Relaxed structures: P4/nmm HfSiS(001) on Fm-3m BaSe(100)

9 cells of HfSiS(001) on 5 of BaSe(100), with [010] along [01-3]; the film is strained by −0.9% and −0.9% in the plane and +1.0% along its normal. The learned potential PET-MAD placed the film on the substrate, for up to three pairs of terminations. DFT then relaxed up to 6 Å on each side of the interface, with the rest of the substrate held and the rest of the film rigid, and the same atoms of each slab alone.

The interface (30 Ba, 36 Hf, 36 S, 30 Se and 36 Si atoms), relaxed in r2SCAN+rVV10:
168
Lattice="4.6734 9.3468 0 -9.3468 4.6734 0 0 0 48" pbc="T T F"
Se 0.002 0.005 6.981
Ba -2.334 2.34 7.003
Se -4.672 4.679 6.981
Se 0.002 4.679 6.981
Ba -7.008 7.014 7.003
Ba -2.334 7.014 7.003
Ba 2.339 7.014 7.003
Se -4.672 9.352 6.981
Se 0.002 9.352 6.981
Ba -2.334 11.687 7.003
Ba 0.003 0.005 10.233
Se -2.335 2.343 10.239
Ba -4.67 4.679 10.233
Ba 0.003 4.679 10.233
Se -7.008 7.017 10.239
Se -2.335 7.017 10.239
Se 2.338 7.017 10.239
Ba -4.67 9.352 10.233
Ba 0.003 9.352 10.233
Se -2.335 11.69 10.239
Se 0 0 13.554
Ba -2.337 2.337 13.554
Se -4.673 4.673 13.554
Se 0 4.673 13.554
Ba -7.01 7.01 13.554
Ba -2.337 7.01 13.554
Ba 2.337 7.01 13.554
Se -4.673 9.347 13.554
Se 0 9.347 13.554
Ba -2.337 11.684 13.554
Ba 0 0 16.858
Se -2.337 2.337 16.858
Ba -4.673 4.673 16.858
Ba 0 4.673 16.858
Se -7.01 7.01 16.858
Se -2.337 7.01 16.858
Se 2.337 7.01 16.858
Ba -4.673 9.347 16.858
Ba 0 9.347 16.858
Se -2.337 11.684 16.858
Ba -7.011 7.011 20.137
Ba -2.34 2.338 20.178
Se -4.674 4.67 20.16
Se 0 4.677 20.175
Ba -2.333 7.007 20.178
Ba 2.338 7.013 20.184
Se -4.671 9.346 20.168
Se 0.001 9.345 20.221
Se 4.669 9.347 20.167
Ba -2.339 11.678 20.173
Se -7.001 7.017 23.348
Ba 0 0.003 23.432
Se -2.37 2.374 23.445
Ba -4.68 4.671 23.419
Ba 0.003 4.676 23.449
Se -2.308 6.956 23.443
Ba -4.669 9.339 23.437
Se -2.384 11.657 23.432
Se 2.381 7.045 23.459
Ba 0.002 9.349 23.519
S -0.864 3.828 26.712
S -4.031 5.365 26.71
S 0.634 6.93 26.712
S -2.452 8.526 26.721
S -5.554 10.019 26.71
S 2.216 10.016 26.715
S -0.856 11.598 26.724
S -4.017 13.187 26.711
S -7.131 6.927 26.796
Hf -0.112 1.483 27.738
Hf -3.226 3.023 27.701
Hf -6.349 4.595 27.736
Hf 1.447 4.591 27.738
Hf -1.672 6.165 27.699
Hf -4.79 7.707 27.736
Hf 2.99 7.707 27.694
Hf -0.114 9.268 27.745
Hf -3.216 10.827 27.706
Si -2.45 4.595 29.844
Si -4.788 11.605 29.844
Si -1.673 2.259 29.854
Si 0.664 3.039 29.864
Si -4.782 3.812 29.853
Si -7.905 5.371 29.863
Si -0.118 5.377 29.853
Si -5.564 6.149 29.863
Si 2.225 6.154 29.853
Si -3.228 6.929 29.853
Si -0.896 7.708 29.858
Si -6.342 8.49 29.864
Si 1.446 8.484 29.856
Si -4.006 9.272 29.854
Si 3.777 9.263 29.852
Si -1.672 10.05 29.859
Si 0.67 10.826 29.858
Si -2.451 12.382 29.855
Hf -0.893 3.815 32.006
Hf -4.008 5.373 32.006
Hf -7.124 6.931 32.006
Hf 0.665 6.931 32.006
Hf -2.45 8.489 32.006
Hf -5.566 10.046 32.006
Hf 2.223 10.046 32.006
Hf -0.892 11.604 32.006
Hf -4.008 13.162 32.006
S -0.114 1.478 32.913
S -3.23 3.036 32.913
S -6.345 4.594 32.913
S 1.444 4.594 32.913
S -1.672 6.152 32.913
S -4.787 7.71 32.913
S 3.002 7.71 32.913
S -0.114 9.268 32.913
S -3.23 10.825 32.913
S -0.892 3.816 34.87
S -4.008 5.374 34.87
S -7.123 6.931 34.87
S 0.666 6.931 34.87
S -2.45 8.489 34.87
S -5.566 10.047 34.87
S 2.224 10.047 34.87
S -0.892 11.605 34.87
S -4.008 13.163 34.87
Hf -0.113 1.479 35.778
Hf -3.229 3.037 35.778
Hf -6.344 4.594 35.778
Hf 1.445 4.594 35.778
Hf -1.671 6.152 35.778
Hf -4.787 7.71 35.778
Hf 3.003 7.71 35.778
Hf -0.113 9.268 35.778
Hf -3.229 10.826 35.778
Si -1.671 2.26 37.912
Si 0.664 3.038 37.911
Si -4.787 3.818 37.912
Si -2.452 4.596 37.911
Si -7.902 5.376 37.912
Si -0.113 5.376 37.912
Si -5.567 6.154 37.911
Si 2.222 6.154 37.911
Si -3.229 6.934 37.912
Si -0.894 7.712 37.911
Si -6.344 8.491 37.912
Si 1.445 8.491 37.912
Si -4.01 9.269 37.911
Si 3.78 9.269 37.911
Si -1.671 10.049 37.912
Si 0.664 10.827 37.911
Si -4.787 11.607 37.912
Si -2.452 12.385 37.911
Hf -0.892 3.817 40.035
Hf -4.008 5.375 40.035
Hf -7.123 6.933 40.035
Hf 0.666 6.933 40.035
Hf -2.45 8.491 40.035
Hf -5.566 10.049 40.035
Hf 2.223 10.049 40.035
Hf -0.892 11.606 40.035
Hf -4.008 13.164 40.035
S -0.114 1.48 41.028
S -3.23 3.038 41.028
S -6.345 4.596 41.028
S 1.444 4.596 41.028
S -1.672 6.154 41.028
S -4.787 7.712 41.028
S 3.002 7.712 41.028
S -0.114 9.27 41.028
S -3.23 10.827 41.028

The strained slab of P4/nmm HfSiS(001) alone (36 Hf, 36 S and 36 Si atoms), relaxed in r2SCAN+rVV10:
108
Lattice="4.6734 9.3468 0 -9.3468 4.6734 0 0 0 28" pbc="T T F"
S -0.889 3.816 6.827
S -4.004 5.374 6.827
S -7.12 6.932 6.827
S 0.669 6.932 6.827
S -2.447 8.49 6.827
S -5.562 10.048 6.827
S 2.227 10.048 6.827
S -0.889 11.606 6.827
S -4.005 13.163 6.827
Hf -0.11 1.48 7.823
Hf -3.225 3.038 7.823
Hf -6.341 4.595 7.823
Hf 1.448 4.596 7.823
Hf -1.668 6.153 7.823
Hf -4.783 7.711 7.823
Hf 3.006 7.711 7.823
Hf -0.11 9.269 7.823
Hf -3.225 10.827 7.823
Si -1.668 2.259 9.962
Si 0.669 3.038 9.962
Si -4.783 3.816 9.962
Si -2.447 4.595 9.962
Si -7.899 5.374 9.962
Si -0.11 5.374 9.962
Si -5.562 6.153 9.962
Si 2.227 6.153 9.962
Si -3.225 6.932 9.962
Si -0.889 7.711 9.962
Si -6.341 8.49 9.962
Si 1.448 8.49 9.962
Si -4.004 9.269 9.962
Si 3.785 9.269 9.962
Si -1.668 10.048 9.962
Si 0.669 10.827 9.962
Si -4.783 11.605 9.962
Si -2.447 12.384 9.962
Hf -0.889 3.816 12.112
Hf -4.004 5.374 12.112
Hf -7.12 6.932 12.112
Hf 0.669 6.932 12.112
Hf -2.446 8.49 12.112
Hf -5.562 10.047 12.112
Hf 2.227 10.047 12.112
Hf -0.889 11.605 12.112
Hf -4.004 13.163 12.112
S -0.11 1.479 13.019
S -3.226 3.037 13.019
S -6.341 4.595 13.019
S 1.448 4.595 13.019
S -1.668 6.153 13.019
S -4.784 7.711 13.019
S 3.005 7.711 13.019
S -0.11 9.268 13.019
S -3.226 10.826 13.019
S -0.888 3.817 14.976
S -4.004 5.375 14.976
S -7.12 6.932 14.976
S 0.669 6.932 14.976
S -2.446 8.49 14.976
S -5.562 10.048 14.976
S 2.227 10.048 14.976
S -0.888 11.606 14.976
S -4.004 13.164 14.976
Hf -0.109 1.48 15.884
Hf -3.225 3.038 15.884
Hf -6.341 4.595 15.884
Hf 1.449 4.595 15.884
Hf -1.667 6.153 15.884
Hf -4.783 7.711 15.884
Hf 3.006 7.711 15.884
Hf -0.109 9.269 15.884
Hf -3.225 10.827 15.884
Si -1.667 2.261 18.018
Si 0.668 3.039 18.017
Si -4.783 3.819 18.018
Si -2.448 4.597 18.017
Si -7.898 5.377 18.018
Si -0.109 5.377 18.018
Si -5.564 6.155 18.017
Si 2.225 6.155 18.017
Si -3.225 6.935 18.018
Si -0.89 7.713 18.017
Si -6.341 8.492 18.018
Si 1.449 8.492 18.018
Si -4.006 9.27 18.017
Si 3.783 9.27 18.017
Si -1.667 10.05 18.018
Si 0.668 10.828 18.017
Si -4.783 11.608 18.018
Si -2.448 12.386 18.017
Hf -0.888 3.818 20.141
Hf -4.004 5.376 20.141
Hf -7.12 6.934 20.141
Hf 0.669 6.934 20.141
Hf -2.446 8.492 20.141
Hf -5.562 10.05 20.141
Hf 2.227 10.05 20.141
Hf -0.888 11.607 20.141
Hf -4.004 13.165 20.141
S -0.11 1.482 21.134
S -3.226 3.039 21.134
S -6.341 4.597 21.134
S 1.448 4.597 21.134
S -1.668 6.155 21.134
S -4.784 7.713 21.134
S 3.005 7.713 21.134
S -0.11 9.271 21.134
S -3.226 10.828 21.134
